Relaxed crystal structures

RbSc5Te8 (C2/m), relaxed in r2SCAN:
{"group": "C2/m", "cell": {"a": 21.511, "b": 4.177, "c": 10.345, "beta": 104.54}, "sites": [["Rb", "2a", 0, 0, 0], ["Sc", "2d", 0, 0.5, 0.5], ["Sc", "4i", 0.156, 0, 0.4763], ["Sc", "4i", 0.2055, 0, 0.8438], ["Te", "4i", 0.0755, 0, 0.6632], ["Te", "4i", 0.2622, 0, 0.3421], ["Te", "4i", 0.335, 0, 0.0044], ["Te", "4i", 0.4157, 0, 0.684]]}

RbSc5S8 (C2/m), relaxed in r2SCAN:
{"group": "C2/m", "cell": {"a": 19.135, "b": 3.737, "c": 9.234, "beta": 104.66}, "sites": [["Rb", "2a", 0, 0, 0], ["Sc", "2d", 0, 0.5, 0.5], ["Sc", "4i", 0.1563, 0, 0.4605], ["Sc", "4i", 0.2043, 0, 0.8417], ["S", "4i", 0.078, 0, 0.6495], ["S", "4i", 0.2668, 0, 0.3486], ["S", "4i", 0.3309, 0, 0.0098], ["S", "4i", 0.4168, 0, 0.6823]]}
